Relaxed point defects in NiCo3Si4 (R3)

Each is one defect in a periodic cell, named by the atoms that it adds and removes. Nearby atoms may have rearranged, and its site needn't be the most stable one. Unless it was free, the lattice is the bulk crystal's, which may come from another functional.

Sn in place of one Si atom (Co27Ni9Si35Sn), relaxed in r2SCAN:
72
Lattice="3.1058 -5.3794 7.6403 -6.2116 0 7.6403 -3.1058 -5.3794 -7.6403" pbc="T T T"
Ni -3.169 -5.393 -6.583
Co -2.206 -6.733 -2.864
Co -4.67 -5.532 -2.933
Co -2.498 -3.864 -2.833
Si -1.539 -8.773 -2.127
Si -6.801 -5.039 -2.141
Si -0.959 -2.317 -2.119
Si -3.115 -5.385 -1.201
Co -2.453 -7.531 -0.367
Co -5.298 -4.871 -0.384
Co -1.575 -3.74 -0.356
Si -0.603 -8.621 0.396
Si -4.64 -6.975 0.388
Si -7.172 -5.962 0.359
Si -0.959 -5.928 0.413
Si -3.707 -3.249 0.405
Si -1.565 -1.594 0.41
Ni -3.092 -5.376 1.122
Si -3.108 -8.967 1.337
Si -0.006 -3.605 1.34
Si -6.181 -3.548 1.325
Co -5.474 -5.767 2.12
Co -5.282 -8.479 2.156
Co -1.583 -7.314 2.164
Co 0.648 -5.723 2.171
Co -2.194 -3.084 2.17
Co -4.662 -1.938 2.159
Si -4.057 -4.14 2.95
Si -0.996 -9.468 2.951
Si -3.695 -6.842 2.954
Sn -7.753 -5.151 2.955
Si -1.55 -5.171 2.955
Si -0.624 -1.506 2.959
Ni -3.119 -8.965 3.682
Ni 0 -3.61 3.682
Ni -6.128 -3.485 3.714
Si -6.176 -7.23 3.881
Si -0.013 -7.142 3.898
Si -3.105 -1.79 3.885
Co -5.549 -9.338 4.714
Co -2.199 -6.658 4.711
Co -4.694 -5.534 4.705
Co 1.539 -5.526 4.716
Co -2.456 -3.948 4.712
Co -5.286 -1.264 4.716
Si -1.562 -8.751 5.508
Si -4.069 -7.721 5.505
Si -0.603 -5.04 5.5
Si -4.642 -3.382 5.51
Si -0.97 -2.355 5.505
Si -6.819 -5.018 5.555
Ni -6.215 -7.168 6.215
Ni -0.006 -7.154 6.237
Ni -3.101 -1.802 6.21
Si -3.112 -5.381 6.426
Co -4.673 -9.12 7.263
Co -2.451 -7.52 7.251
Co -5.289 -4.878 7.263
Co 0.906 -4.867 7.257
Co -1.574 -3.747 7.254
Co -5.562 -2.166 7.254
Si -4.65 -6.955 8.032
Si -0.957 -5.924 8.046
Si -3.701 -3.267 8.035
Ni -3.096 -5.386 8.763
Co -5.338 -8.333 9.776
Co 0.659 -5.731 9.809
Co -4.674 -2.058 9.776
Si -3.698 -6.806 10.592
Si -1.539 -5.175 10.591
Si -4.056 -4.153 10.594
Si -3.102 -5.381 14.061
